Relaxed point defects in ZrSnO4 (Cmmm)

Each is one defect in a periodic cell, named by the atoms that it adds and removes. Nearby atoms may have rearranged, and its site needn't be the most stable one. Unless it was free, the lattice is the bulk crystal's, which may come from another functional.

Ca in place of one Sn atom (CaO48Sn11Zr12, charge -2), loosely relaxed in r2SCAN:
72
Lattice="6.7987 -6.8655 0 6.7987 6.8655 0 6.7987 0 9.6543" pbc="T T T"
Zr 6.799 0 0.008
Zr 13.599 0 0.01
O 8.858 -3.452 1.608
O 4.74 -3.414 1.608
Sn 6.799 -3.434 1.608
O 1.187 0.001 1.608
Ca 3.401 -0.002 1.608
O 5.614 0 1.607
O 8.174 -0.001 1.608
Sn 10.198 -0.001 1.607
O 12.222 -0.002 1.608
O 4.739 3.414 1.608
Sn 6.798 3.432 1.608
O 8.858 3.45 1.608
Zr 10.198 -3.477 3.227
O 6.803 -2.117 3.22
O 13.594 -2.117 3.22
O 10.198 -1.33 3.219
Zr 6.799 -0.001 3.207
Zr 13.597 -0.001 3.206
O 10.198 1.327 3.219
O 6.802 2.115 3.221
O 13.594 2.115 3.221
Zr 10.197 3.474 3.226
O 10.198 -5.455 3.421
O 10.197 5.453 3.422
O 8.849 -3.391 4.847
O 11.547 -3.39 4.846
O 5.484 -0.002 4.837
O 8.145 -0.001 4.84
Sn 10.198 -0.002 4.807
O 12.251 -0.001 4.84
O 14.912 -0.001 4.836
Sn 6.799 3.432 4.83
O 8.849 3.389 4.847
O 11.547 3.389 4.846
Sn 13.597 3.432 4.829
Sn 16.997 -0.001 4.859
Zr 10.199 -3.434 6.435
O 6.799 -2.111 6.435
O 13.597 -2.111 6.435
O 10.198 -1.327 6.41
Zr 6.799 -0.001 6.434
Zr 13.598 0 6.436
O 10.198 1.325 6.41
O 6.799 2.109 6.435
O 13.597 2.109 6.435
Zr 10.199 3.432 6.435
O 10.198 -5.539 6.46
O 10.199 5.538 6.46
O 11.547 -3.477 8.023
Sn 13.598 -3.433 8.04
O 15.648 -3.39 8.023
O 8.114 -0.001 8.033
Sn 10.199 -0.001 8.013
O 12.283 0 8.034
O 14.945 -0.001 8.029
O 19.051 0 8.031
Sn 13.598 3.432 8.04
O 15.648 3.389 8.023
O 11.547 3.474 8.023
Sn 16.998 0 8.062
O 10.199 -1.412 9.449
O 10.198 1.411 9.449
O 13.594 -4.75 9.649
Zr 10.198 -3.391 9.643
O 13.601 -2.117 9.649
O 13.602 2.115 9.649
Zr 10.198 3.389 9.644
O 13.594 4.749 9.649
O 16.997 -1.329 9.65
O 16.998 1.328 9.65

Ca in place of one Sn atom (CaO48Sn11Zr12), loosely relaxed in r2SCAN:
72
Lattice="6.7987 -6.8655 0 6.7987 6.8655 0 6.7987 0 9.6543" pbc="T T T"
O 6.821 -4.807 0.018
O 6.851 -2.138 0.008
O 2.951 -1.262 0.027
O 10.272 -1.292 0.032
Zr 6.862 -0.028 0.049
O 10.265 1.324 0.014
Zr 10.129 3.354 0.023
O 1.806 -0.683 0.751
Sn 6.787 -3.451 1.607
O 8.858 -3.461 1.607
O 4.718 -3.367 1.581
O 5.655 -0.076 1.611
O 8.241 0.014 1.625
Sn 10.286 0.02 1.637
O 12.42 0.008 1.609
O 4.703 3.342 1.649
Sn 6.761 3.407 1.602
O 8.828 3.403 1.616
Ca 3.543 0.293 1.718
O 6.833 -2.143 3.221
O 13.609 -2.091 3.194
O 10.281 -1.286 3.234
Zr 6.844 -0.018 3.204
O 10.303 1.35 3.216
O 6.783 2.107 3.222
O 13.647 2.058 3.206
Zr 10.185 3.562 3.229
Zr 10.151 -3.411 3.257
Zr 13.452 -0.026 3.402
O 10.13 5.539 3.386
O 10.08 -5.379 3.536
Sn 13.587 -3.442 4.829
O 5.466 0.006 4.779
O 8.148 0.01 4.837
Sn 10.167 0.037 4.821
O 8.837 3.395 4.831
O 11.544 3.43 4.818
Sn 13.595 3.422 4.836
O 8.845 -3.32 4.912
O 11.538 -3.344 4.856
O 12.236 -0.017 4.907
O 14.877 -0.016 4.872
Sn 16.977 0.022 4.892
O 6.767 -2.116 6.437
O 13.6 -2.117 6.446
Zr 6.76 -0.011 6.381
O 10.227 1.365 6.384
O 6.722 2.114 6.448
O 13.581 2.08 6.435
Zr 10.19 3.462 6.422
O 10.236 -5.511 6.514
Zr 10.219 -3.389 6.46
O 10.203 -1.28 6.451
Zr 13.613 -0.03 6.539
O 10.201 5.563 6.468
O 8.113 0.054 7.925
O 15.646 -3.382 8.022
O 19.072 -0.031 8.022
Sn 10.172 0.092 7.992
Sn 13.564 3.405 8.03
O 11.517 3.461 7.998
Sn 13.592 -3.448 8.06
O 11.513 -3.318 8.135
O 12.249 -0.08 8.107
O 14.976 -0.001 8.056
Sn 17.019 -0.012 8.067
O 15.633 3.413 8.052
O 10.224 1.447 9.44
Zr 6.8 -0.067 9.548
O 13.605 2.08 9.645
Zr 10.201 3.432 9.637
O 13.418 4.695 9.627

Ca in place of one Sn atom (CaO48Sn11Zr12, charge +2), loosely relaxed in r2SCAN:
72
Lattice="6.7987 -6.8655 0 6.7987 6.8655 0 6.7987 0 9.6543" pbc="T T T"
O 6.833 -2.139 0.031
O 10.198 -1.34 0.001
Zr 6.79 -0.029 0.012
O 10.198 1.266 0.017
Zr 10.198 3.257 0.041
O 6.765 4.726 0.031
Zr 6.807 6.837 0.013
O 3.4 -1.553 0.985
O 4.777 -3.657 1.608
O 8.9 -3.58 1.607
Sn 6.828 -3.509 1.602
Sn 10.198 -0.06 1.601
O 1.223 0.045 1.598
O 5.575 0.045 1.598
O 8.171 -0.022 1.605
O 12.225 -0.022 1.606
Ca 3.399 0.632 1.612
O 8.821 3.209 1.608
O 4.698 3.286 1.608
Sn 6.77 3.356 1.602
O 3.4 -1.541 2.36
O 6.824 -2.14 3.176
O 13.571 -2.14 3.176
O 10.198 -1.338 3.206
Zr 6.783 -0.032 3.19
Zr 13.611 -0.032 3.19
O 10.198 1.258 3.191
Zr 10.198 3.246 3.194
Zr 10.198 -3.393 3.269
O 6.773 2.086 3.262
O 13.623 2.086 3.262
O 10.198 -5.391 3.585
O 8.869 3.551 4.75
O 11.526 3.552 4.749
Sn 6.797 -3.418 4.824
Sn 13.598 -3.418 4.824
O 5.416 -0.075 4.826
O 14.979 -0.074 4.826
O 8.14 -0.01 4.829
Sn 10.198 -0.027 4.773
O 12.256 -0.01 4.83
O 8.858 -3.337 4.895
O 11.536 -3.337 4.895
Sn 10.198 -6.653 5.046
O 10.198 1.442 6.232
O 6.8 -2.102 6.432
O 13.596 -2.102 6.432
O 10.198 -1.245 6.428
Zr 6.799 -0.004 6.43
Zr 13.596 -0.003 6.43
O 6.795 2.116 6.433
O 13.6 2.116 6.433
Zr 10.198 3.544 6.383
O 10.198 5.621 6.44
Zr 10.197 -3.322 6.491
O 10.196 -5.422 6.63
Sn 10.197 0.22 7.817
Sn 13.596 -3.416 8.042
O 15.658 -3.344 7.973
O 8.179 -0.073 8.035
O 12.216 -0.072 8.036
O 14.94 -0.007 8.028
O 19.052 -0.008 8.028
Sn 13.599 3.45 8.042
O 11.537 3.522 7.972
O 11.524 -3.306 8.126
Sn 16.996 -0.022 8.094
O 15.67 3.56 8.127
O 10.197 1.467 9.291
O 13.621 -4.779 9.6
O 13.573 2.086 9.6
Zr 10.198 3.469 9.598

Ca in place of one Sn atom (CaO48Sn11Zr12, charge +1, atomic moments summing to 0.8 μB), loosely relaxed in r2SCAN:
72
Lattice="6.7987 -6.8655 0 6.7987 6.8655 0 6.7987 0 9.6543" pbc="T T T"
O 6.829 -2.136 0.036
O 10.198 -1.344 0.003
Zr 6.787 -0.024 0.021
O 10.198 1.251 0.016
Zr 10.198 3.227 0.03
O 6.769 4.729 0.036
Zr 6.809 6.841 0.02
O 3.399 -1.529 0.942
O 4.768 -3.651 1.607
O 8.902 -3.587 1.607
Sn 6.828 -3.507 1.607
Sn 10.198 -0.071 1.606
O 8.175 -0.016 1.606
O 12.222 -0.016 1.606
O 1.225 0.053 1.605
O 5.572 0.053 1.605
Ca 3.399 0.663 1.609
O 8.83 3.215 1.607
O 4.695 3.279 1.607
Sn 6.77 3.359 1.607
O 3.399 -1.528 2.306
O 6.828 -2.137 3.177
O 13.568 -2.137 3.177
O 10.198 -1.345 3.209
Zr 6.787 -0.025 3.19
Zr 13.608 -0.025 3.191
O 10.198 1.248 3.197
Zr 10.198 3.224 3.188
Zr 10.198 -3.399 3.273
O 6.775 2.09 3.266
O 13.62 2.09 3.266
O 10.198 -5.395 3.585
O 8.872 3.555 4.741
O 11.524 3.556 4.74
Sn 6.802 -3.414 4.824
Sn 13.593 -3.414 4.824
O 5.416 -0.076 4.827
O 14.979 -0.076 4.826
O 8.14 -0.014 4.834
Sn 10.198 -0.036 4.776
O 12.256 -0.014 4.835
O 8.864 -3.336 4.899
O 11.531 -3.337 4.899
Sn 10.197 -6.647 5.052
O 10.198 1.442 6.23
O 6.798 -2.105 6.434
O 13.598 -2.105 6.434
O 10.198 -1.247 6.433
Zr 6.798 -0.009 6.433
Zr 13.597 -0.009 6.433
O 6.797 2.115 6.434
O 13.598 2.116 6.434
Zr 10.198 3.544 6.383
O 10.198 5.618 6.435
Zr 10.198 -3.322 6.489
O 10.197 -5.423 6.636
Sn 10.197 0.221 7.815
Sn 13.6 -3.413 8.044
O 15.663 -3.34 7.971
O 8.179 -0.074 8.038
O 12.216 -0.073 8.039
O 14.94 -0.014 8.032
O 19.053 -0.014 8.032
O 11.532 3.526 7.97
Sn 13.595 3.452 8.045
O 11.523 -3.307 8.129
Sn 16.996 -0.034 8.09
O 15.671 3.559 8.13
O 10.197 1.467 9.287
O 13.62 -4.775 9.602
O 13.575 2.09 9.602
Zr 10.198 3.466 9.597
